Relaxed structures from a DFT study of an O vacancy in amorphous In-Ga-Zn oxide (In:Ga:Zn = 3:1:2)

They can include metastable forms and reference structures, such as a clean host or a free molecule. Learned potentials proposed many of the starting structures, and made any amorphous part.

A periodic cell (Ga12In36O95Zn24), relaxed in r2SCAN:
167
Lattice="12.9662 0 0 0 12.9662 0 0 0 12.9662" pbc="T T T"
Zn 4.538 7.037 0.07
O 6.859 8.71 0.157
Ga 8.909 11.729 0.296
In 10.562 2.105 0.441
O 8.746 3.054 0.405
In 12.15 5.396 0.648
Zn 3.959 0.062 0.663
Zn 7.281 1.813 0.695
O 1.043 4.481 0.834
O 5.964 5.886 0.931
O 4.939 11.252 1.004
O 12.485 12.186 0.979
O 2.07 0.168 1.092
Zn 8.676 4.794 1.144
In 10.949 9.307 1.262
Zn 4.925 4.297 1.374
O 7.631 12.884 1.422
In 0.789 10.614 1.471
In 3.551 9.749 1.71
O 11.812 7.292 1.801
O 1.592 8.545 1.797
O 6.215 2.916 1.887
O 10.604 4.732 1.939
In 6.857 7.662 1.936
O 4.538 7.993 1.85
O 9.738 11.185 1.873
O 9.13 8.407 1.976
O 10.353 1.357 2.471
Ga 1.763 4.232 2.525
O 3.453 5 2.584
O 8.163 5.926 2.602
O 4.37 0.54 2.727
In 6.02 11.945 2.67
In 11.383 12.325 2.805
In 10.081 6.776 2.931
Zn 0.528 7.375 2.891
O 12.092 10.204 2.875
O 6.91 9.894 2.953
O 2.326 10.975 2.985
Zn 8.695 0.495 3.139
In 2.196 0.422 3.184
Zn 10.229 3.251 3.151
O 1.577 2.566 3.323
O 0.571 5.444 3.352
In 5.53 2.063 3.609
In 4 6.755 3.613
In 8.931 10.069 3.607
O 6.107 7.063 3.881
O 0.042 0.101 3.955
O 6.94 0.493 4.052
In 7.094 5.047 4.148
O 8.576 3.369 4.205
O 9.735 12.083 4.309
Zn 12.954 2.072 4.361
O 10.095 8.528 4.532
Zn 2.028 9.664 4.484
O 5.452 3.848 4.621
O 5.24 11.25 4.63
O 11.545 3.362 4.671
Ga 12.406 5.016 4.728
O 10.754 5.855 4.66
O 0.64 8.258 4.689
O 3.8 8.717 4.651
In 5.963 9.163 4.718
Zn 11.906 9.373 4.68
O 2.576 0.404 5.279
O 3.556 6.175 5.609
O 7.766 10.376 5.563
In 6.819 12.261 5.798
In 9.557 3.945 5.894
O 8.047 5.635 5.916
In 3.667 11.71 5.93
O 11.791 10.752 6.018
O 1.715 10.866 6.035
In 0.269 12.412 6.051
O 0.317 5.601 6.218
In 10.145 7.074 6.225
O 0.224 1.721 6.268
In 4.202 4.349 6.333
Ga 0.609 7.411 6.393
In 10.062 11.893 6.435
O 6.171 8.112 6.564
O 8.401 0.165 6.816
O 4.292 2.296 6.78
In 4.021 7.939 6.801
In 2.218 1.824 6.866
O 11.9 8.007 6.907
O 5.243 12.571 7.145
Ga 7.035 6.525 7.218
O 10.394 5.18 7.286
Zn 7.88 9.445 7.272
O 3.958 10.105 7.367
O 5.617 5.222 7.538
O 8.765 7.752 7.525
O 1.946 8.07 7.476
O 11.631 12.924 7.513
O 9.851 2.565 7.588
O 2.207 3.841 7.566
Zn 11.799 1.911 7.67
Zn 0.46 4.731 7.959
Zn 2.026 10.152 7.998
O 9.625 10.447 7.972
In 11.601 9.666 8.099
Ga 8.618 1.317 8.212
O 1.617 0.437 8.328
In 5.244 1.373 8.385
O 7.111 2.275 8.711
O 0.321 10.645 8.69
Ga 10.366 4.223 8.84
O 12.129 3.533 8.874
O 4.384 7.599 8.878
O 6.903 10.137 8.861
In 5.016 11.095 8.937
O 7.14 6.641 9.101
O 0.494 6.259 9.19
Zn 2.663 3.487 9.418
Zn 9.069 7.199 9.404
In 12.887 12.526 9.392
In 2.394 7.118 9.486
In 5.26 5.618 9.588
O 8.765 0.182 9.711
O 3.008 11.31 9.719
O 5.559 12.86 9.845
O 3.799 1.944 9.871
O 10.475 5.905 9.916
O 11.413 8.555 9.927
Zn 2.651 0.278 10.038
O 11.608 1.177 10.049
In 8.797 10.604 9.966
O 3.243 5.244 10.055
In 6.221 8.407 10.066
O 9.224 3.536 10.185
Ga 12.082 6.859 10.235
O 10.891 11.411 10.316
Ga 7.467 3.026 10.412
O 8.372 8.625 10.535
O 1.926 8.73 10.675
Ga 10.3 0.145 10.765
Zn 7.094 0.034 10.923
O 1.483 3.321 10.921
O 6.35 4.347 10.853
In 12.512 2.849 10.967
O 4.955 9.938 10.986
Ga 3.063 10.121 11.13
O 1.067 12.899 11.183
O 5.507 6.931 11.333
Zn 11.506 9.877 11.366
Zn 9.711 4.936 11.521
O 6.819 1.785 11.684
O 7.692 11.393 11.812
In 4.583 1.858 11.914
O 12.693 6.663 11.982
Zn 6.829 5.729 12.149
O 11.257 4.012 12.212
In 2.379 4.726 12.15
O 9.807 0.272 12.513
Zn 8.629 8.308 12.475
O 9.838 9.919 12.52
O 8.706 6.185 12.565
O 2.726 6.704 12.562
In 1.216 8.105 12.625
Zn 6.08 10.366 12.58
O 4.023 3.661 12.761
Ga 0.604 0.335 12.926
O 12.513 1.815 12.852
O 12.629 9.531 12.891
O 2.491 10.204 12.889

A periodic cell (Ga12In36O95Zn24), relaxed in HSE06:
167
Lattice="12.9662 0 0 0 12.9662 0 0 0 12.9662" pbc="T T T"
Zn 4.522 7.033 0.07
O 6.862 8.707 0.183
Ga 8.918 11.715 0.29
In 10.568 2.059 0.447
O 8.776 3.023 0.455
In 12.141 5.387 0.646
Zn 3.981 0.074 0.677
Zn 7.286 1.806 0.681
O 1.034 4.499 0.851
O 5.948 5.889 0.927
O 4.944 11.242 1.016
O 12.534 12.183 1.003
O 2.094 0.239 1.106
Zn 8.706 4.79 1.141
In 10.94 9.289 1.279
Zn 4.908 4.298 1.374
O 7.63 12.867 1.417
In 0.778 10.577 1.478
In 3.542 9.749 1.691
O 11.791 7.281 1.809
O 1.577 8.533 1.777
O 6.189 2.897 1.862
In 6.845 7.645 1.937
O 4.521 8.001 1.859
O 9.74 11.195 1.878
O 10.614 4.737 1.95
O 9.131 8.406 2.017
O 10.374 1.336 2.476
Ga 1.758 4.25 2.54
O 3.448 5.013 2.602
O 8.159 5.92 2.6
O 4.388 0.537 2.746
In 6.018 11.933 2.675
In 11.399 12.309 2.803
In 10.072 6.767 2.941
Zn 0.509 7.384 2.895
O 12.082 10.196 2.871
O 6.914 9.905 2.974
O 2.321 10.953 2.962
Zn 8.713 0.431 3.116
In 2.208 0.454 3.183
Zn 10.238 3.237 3.158
O 1.575 2.582 3.329
O 0.576 5.458 3.378
In 5.567 2.049 3.593
In 4.012 6.756 3.621
In 8.931 10.059 3.612
O 6.108 7.065 3.869
O 0.047 0.099 3.952
O 6.953 0.475 4.047
In 7.099 5.046 4.146
O 8.588 3.389 4.208
O 9.751 12.05 4.316
Zn 12.959 2.075 4.363
Zn 2.038 9.671 4.489
O 5.478 3.822 4.614
O 10.093 8.538 4.553
O 5.236 11.248 4.632
O 11.555 3.375 4.679
Ga 12.399 5.03 4.738
O 10.749 5.874 4.672
O 0.634 8.274 4.697
O 3.802 8.704 4.664
In 5.955 9.169 4.715
Zn 11.895 9.384 4.689
O 2.606 0.428 5.264
O 3.592 6.162 5.611
O 7.745 10.374 5.564
In 6.826 12.257 5.791
In 9.54 3.964 5.896
O 8.013 5.611 5.921
In 3.678 11.736 5.926
O 11.799 10.766 6.026
O 1.728 10.905 6.027
In 0.255 12.412 6.029
O 0.294 5.625 6.232
In 10.167 7.093 6.238
O 0.234 1.691 6.265
In 4.234 4.342 6.325
Ga 0.599 7.429 6.399
In 10.069 11.889 6.442
O 6.155 8.105 6.545
O 8.409 0.151 6.81
O 4.281 2.312 6.805
In 4.017 7.942 6.798
In 2.219 1.824 6.864
O 11.899 8.037 6.925
O 5.255 12.587 7.126
Ga 7.016 6.524 7.209
O 10.371 5.189 7.283
Zn 7.879 9.437 7.263
O 3.959 10.127 7.359
O 8.754 7.738 7.505
O 1.948 8.079 7.469
O 11.637 12.924 7.513
Zn 11.788 1.913 7.648
O 9.84 2.57 7.562
O 2.188 3.821 7.575
O 5.61 5.219 7.552
Zn 0.464 4.735 7.97
Zn 2.024 10.17 7.986
O 9.627 10.44 7.965
In 11.603 9.688 8.125
Ga 8.612 1.323 8.19
O 1.654 0.462 8.35
In 5.239 1.372 8.383
O 7.101 2.271 8.688
O 0.317 10.674 8.695
Ga 10.365 4.23 8.831
O 12.111 3.523 8.873
O 4.372 7.604 8.866
O 6.896 10.129 8.857
In 5.016 11.092 8.927
O 7.118 6.66 9.086
O 0.496 6.271 9.194
Zn 2.671 3.488 9.429
Zn 9.049 7.194 9.389
In 12.937 12.561 9.381
In 2.392 7.119 9.479
In 5.25 5.63 9.588
O 8.769 0.22 9.7
O 3.023 11.302 9.729
O 5.568 12.849 9.816
O 3.823 1.953 9.887
O 10.473 5.913 9.908
O 11.428 8.558 9.929
O 3.243 5.258 10.046
In 8.78 10.586 9.955
Zn 2.684 0.274 10.063
O 11.631 1.146 10.065
In 6.208 8.405 10.053
O 9.208 3.551 10.158
Ga 12.08 6.861 10.237
O 10.822 11.374 10.321
Ga 7.456 3.034 10.379
O 8.359 8.621 10.529
Ga 10.297 0.124 10.746
O 1.943 8.712 10.686
O 6.351 4.358 10.828
Zn 7.097 0.041 10.906
O 1.449 3.368 10.911
In 12.503 2.837 10.971
O 4.962 9.93 10.984
Ga 3.072 10.108 11.13
O 1.086 12.912 11.193
O 5.501 6.943 11.325
Zn 11.482 9.866 11.382
Zn 9.724 4.927 11.505
O 6.828 1.8 11.662
O 7.702 11.393 11.801
In 4.598 1.885 11.923
O 12.674 6.663 11.989
Zn 6.811 5.732 12.143
O 11.259 4.001 12.211
In 2.361 4.728 12.158
O 9.822 0.249 12.501
Zn 8.611 8.297 12.466
O 8.697 6.156 12.557
O 2.707 6.695 12.568
In 1.204 8.096 12.619
O 9.83 9.888 12.555
Zn 6.088 10.361 12.581
O 12.507 1.799 12.845
O 4.007 3.677 12.751
Ga 0.63 0.341 12.94
O 12.616 9.517 12.902
O 2.49 10.204 12.883

A periodic cell (Ga12In36O95Zn24), relaxed in r2SCAN:
167
Lattice="12.9662 0 0 0 12.9662 0 0 0 12.9662" pbc="T T T"
Zn 4.527 7.043 0.012
Ga 0.672 0.458 0.111
O 6.827 8.647 0.125
Ga 8.942 11.756 0.213
In 10.524 2.029 0.392
O 8.747 3.018 0.62
In 12.181 5.375 0.635
Zn 7.294 1.778 0.743
O 1.066 4.392 0.83
Zn 3.937 0.026 0.936
O 5.925 5.805 0.863
Zn 8.759 4.855 1.073
O 4.939 11.178 1.065
O 12.642 12.259 1.144
O 2.129 0.581 1.218
In 10.908 9.333 1.236
Zn 4.872 4.317 1.433
O 7.634 12.877 1.404
In 0.748 10.523 1.489
O 5.868 2.702 1.693
O 11.795 7.305 1.747
In 3.537 9.691 1.714
O 4.54 7.934 1.804
O 1.581 8.479 1.799
O 9.764 11.219 1.821
O 10.614 4.77 1.927
In 6.874 7.631 1.91
O 9.119 8.424 1.949
O 10.354 1.312 2.443
O 3.395 4.954 2.538
Ga 1.687 4.17 2.573
O 8.158 5.933 2.555
In 6.037 11.886 2.706
O 4.357 0.436 2.865
In 10.087 6.792 2.917
Zn 0.463 7.34 2.891
O 6.91 9.853 2.941
O 12.056 10.194 2.9
O 2.305 10.956 2.918
In 11.416 12.34 2.893
Zn 8.698 0.447 3.106
Zn 10.176 3.229 3.069
In 2.068 0.493 3.289
O 0.497 5.412 3.306
O 1.473 2.6 3.502
In 5.515 2.014 3.619
In 4.007 6.706 3.578
In 8.938 10.065 3.573
O 6.111 7.035 3.842
O 6.94 0.456 4.045
O 12.965 0.129 4.194
O 8.545 3.374 4.181
In 7.144 5.071 4.168
O 9.699 12.047 4.268
Zn 2 9.552 4.355
O 5.469 3.851 4.525
O 10.05 8.502 4.518
O 11.43 3.334 4.627
O 10.775 5.878 4.63
O 3.79 8.656 4.587
O 5.215 11.182 4.648
Zn 12.882 2.046 4.709
Ga 12.369 4.949 4.711
O 0.566 8.207 4.684
In 5.969 9.123 4.708
Zn 11.859 9.343 4.709
O 2.579 0.459 5.297
O 7.757 10.384 5.535
O 3.618 6.104 5.559
O 1.701 10.764 5.838
In 6.741 12.235 5.818
In 9.591 3.854 5.888
O 8.1 5.648 5.917
In 3.587 11.698 5.872
O 11.652 10.658 6.091
O 0.311 5.556 6.169
In 10.15 7.036 6.228
In 4.273 4.301 6.33
In 0.237 12.207 6.296
Ga 0.519 7.351 6.401
In 9.977 11.93 6.386
O 6.154 8.056 6.53
O 0.274 2.539 6.561
O 8.292 0.178 6.815
O 4.361 2.248 6.756
In 4.019 7.86 6.75
In 2.231 1.869 6.864
O 11.863 8.005 6.987
O 11.497 0.195 7.062
O 5.115 12.544 7.114
O 10.417 5.154 7.242
Ga 7.094 6.528 7.229
Zn 7.92 9.457 7.226
O 1.946 7.939 7.407
O 3.838 10.064 7.358
O 5.701 5.191 7.518
O 8.772 7.776 7.516
O 2.417 3.911 7.627
O 9.84 2.592 7.655
Zn 1.917 9.914 7.711
Zn 0.488 4.527 7.808
O 1.439 0.228 7.903
Zn 11.869 1.895 7.867
O 9.522 10.57 8.064
Ga 8.667 1.271 8.229
In 11.503 9.739 8.162
In 5.319 1.33 8.381
O 0.363 10.707 8.38
O 7.171 2.255 8.732
O 6.692 10.08 8.659
Ga 10.342 4.261 8.829
O 4.355 7.539 8.835
In 4.859 11.123 8.875
O 12.099 3.647 9.005
O 0.511 6.192 9.117
O 7.175 6.644 9.126
Zn 9.106 7.407 9.433
Zn 2.723 3.465 9.458
In 5.279 5.612 9.531
In 2.379 7.035 9.491
O 9.052 0.078 9.62
In 0.465 12.398 9.615
O 6.006 12.689 9.611
In 8.252 11.002 9.801
O 11.923 1.133 9.91
O 3.991 1.993 9.912
O 10.437 5.985 9.868
O 11.401 8.535 9.915
O 3.003 11.532 9.918
In 6.159 8.414 9.979
O 3.314 5.213 10.145
O 9.215 3.615 10.223
Ga 12.11 6.827 10.153
O 11.548 11.475 10.298
Ga 7.519 2.989 10.406
O 8.263 8.876 10.44
Ga 10.607 0.046 10.629
O 1.935 8.719 10.642
Zn 3.164 0.354 10.822
O 6.251 4.251 10.875
In 12.556 2.888 10.966
O 1.568 3.266 10.977
O 4.925 9.933 10.962
Ga 3.044 10.122 11.137
O 5.503 6.926 11.287
Zn 11.461 9.874 11.333
O 1.336 0.049 11.409
Zn 6.318 0.021 11.461
Zn 9.784 5.036 11.487
O 6.86 1.873 11.746
In 4.8 2.744 11.91
O 12.682 6.641 11.933
O 7.531 11.485 11.868
Zn 6.848 5.776 12.089
O 4.551 0.577 12.209
O 11.238 4.011 12.218
In 2.537 4.603 12.26
Zn 8.577 8.452 12.342
O 9.935 0.204 12.365
O 8.69 6.233 12.506
O 9.819 10.005 12.466
O 2.704 6.644 12.554
In 1.191 8.067 12.599
Zn 6.028 10.303 12.609
O 12.472 1.814 12.814
O 12.6 9.516 12.891
O 2.47 10.166 12.896

A periodic cell (Ga12In36O95Zn24), relaxed in HSE06:
167
Lattice="12.9662 0 0 0 12.9662 0 0 0 12.9662" pbc="T T T"
Zn 4.515 7.032 0.016
Ga 0.683 0.447 0.106
O 6.832 8.647 0.153
Ga 8.943 11.757 0.209
In 10.538 1.995 0.408
In 12.174 5.369 0.63
Zn 7.294 1.791 0.735
O 8.786 2.989 0.696
O 1.058 4.408 0.847
Zn 3.942 0.033 0.946
O 5.915 5.807 0.861
Zn 8.776 4.852 1.077
O 4.943 11.172 1.079
O 12.665 12.244 1.146
O 2.126 0.575 1.234
In 10.912 9.335 1.237
Zn 4.867 4.32 1.448
O 7.627 12.87 1.395
In 0.754 10.505 1.488
O 5.88 2.716 1.703
O 11.784 7.3 1.745
In 3.533 9.684 1.693
O 4.531 7.938 1.817
O 1.572 8.466 1.773
O 9.761 11.227 1.819
O 10.624 4.778 1.933
In 6.859 7.612 1.913
O 9.133 8.425 1.945
O 10.381 1.288 2.454
Ga 1.684 4.196 2.586
O 3.397 4.965 2.563
O 8.156 5.936 2.562
In 6.03 11.881 2.712
O 4.372 0.454 2.874
In 10.084 6.795 2.91
Zn 0.451 7.351 2.887
O 12.055 10.193 2.888
O 2.311 10.913 2.903
In 11.439 12.326 2.891
O 6.918 9.861 2.962
Zn 8.72 0.384 3.079
Zn 10.163 3.222 3.068
In 2.075 0.544 3.296
O 0.502 5.428 3.329
O 1.464 2.618 3.497
In 5.558 2.01 3.61
In 4.019 6.709 3.594
In 8.938 10.054 3.567
O 6.112 7.034 3.838
O 6.953 0.438 4.038
O 0.009 0.133 4.188
O 8.546 3.386 4.195
In 7.148 5.07 4.172
O 9.721 12.008 4.269
Zn 2.014 9.56 4.369
O 5.495 3.828 4.54
O 10.044 8.511 4.515
O 11.418 3.353 4.63
O 10.767 5.904 4.627
O 3.799 8.643 4.609
O 5.214 11.184 4.645
Zn 12.866 2.055 4.697
Ga 12.352 4.966 4.711
O 0.568 8.222 4.683
In 5.965 9.129 4.709
Zn 11.851 9.347 4.707
O 2.59 0.475 5.293
O 7.743 10.378 5.543
O 3.64 6.096 5.567
O 1.725 10.798 5.839
In 6.756 12.229 5.808
In 9.58 3.845 5.893
O 8.074 5.641 5.921
In 3.607 11.725 5.869
O 11.677 10.661 6.097
O 0.287 5.571 6.172
In 10.143 7.037 6.226
In 4.28 4.298 6.336
In 0.243 12.217 6.29
Ga 0.514 7.361 6.393
In 9.997 11.914 6.385
O 0.269 2.528 6.547
O 6.139 8.06 6.521
In 4.013 7.864 6.748
O 8.313 0.146 6.808
O 4.334 2.259 6.774
In 2.214 1.874 6.862
O 11.5 0.19 7.04
O 11.852 8.008 6.971
O 5.142 12.557 7.095
O 10.382 5.15 7.235
Ga 7.069 6.531 7.218
Zn 7.918 9.46 7.232
O 1.942 7.956 7.393
O 3.851 10.088 7.354
O 5.685 5.191 7.533
O 8.761 7.769 7.501
O 9.824 2.581 7.646
O 2.399 3.897 7.629
Zn 1.927 9.938 7.701
Zn 0.485 4.54 7.81
O 1.422 0.238 7.903
Zn 11.862 1.893 7.852
O 9.555 10.55 8.069
Ga 8.664 1.246 8.22
In 11.531 9.728 8.154
In 5.293 1.341 8.375
O 0.368 10.712 8.397
O 7.165 2.218 8.725
O 6.713 10.102 8.692
Ga 10.338 4.261 8.82
O 4.342 7.553 8.826
In 4.867 11.123 8.868
O 12.086 3.647 9.002
O 0.509 6.211 9.115
O 7.147 6.667 9.11
Zn 9.081 7.383 9.415
Zn 2.719 3.487 9.469
In 5.263 5.634 9.532
In 2.373 7.041 9.476
O 9.05 0.045 9.611
In 0.46 12.408 9.617
O 5.89 12.728 9.627
In 8.313 10.947 9.819
O 11.912 1.14 9.906
O 3.977 2.011 9.914
O 10.439 5.992 9.86
O 11.438 8.548 9.912
O 3.014 11.506 9.921
In 6.155 8.42 9.979
O 3.307 5.24 10.136
O 9.19 3.631 10.195
Ga 12.11 6.833 10.156
O 11.565 11.495 10.325
Ga 7.499 3 10.375
O 8.268 8.851 10.451
Ga 10.604 0.05 10.626
O 1.954 8.69 10.664
Zn 3.195 0.326 10.819
O 6.235 4.256 10.846
In 12.544 2.884 10.963
O 1.531 3.321 10.973
O 4.933 9.921 10.967
Ga 3.054 10.103 11.136
O 5.502 6.939 11.284
Zn 11.48 9.879 11.337
Zn 6.338 0.037 11.445
O 1.347 0.062 11.397
Zn 9.794 5.024 11.47
O 6.863 1.897 11.738
In 4.787 2.742 11.884
O 12.671 6.639 11.938
O 7.541 11.482 11.852
Zn 6.83 5.772 12.084
O 4.56 0.593 12.221
O 11.239 3.998 12.219
In 2.522 4.6 12.269
O 9.927 0.207 12.357
Zn 8.574 8.458 12.363
O 8.679 6.187 12.502
O 9.826 10.005 12.47
O 2.694 6.623 12.582
In 1.187 8.048 12.601
Zn 6.034 10.301 12.614
O 12.466 1.789 12.797
O 12.603 9.503 12.9
O 2.478 10.166 12.89
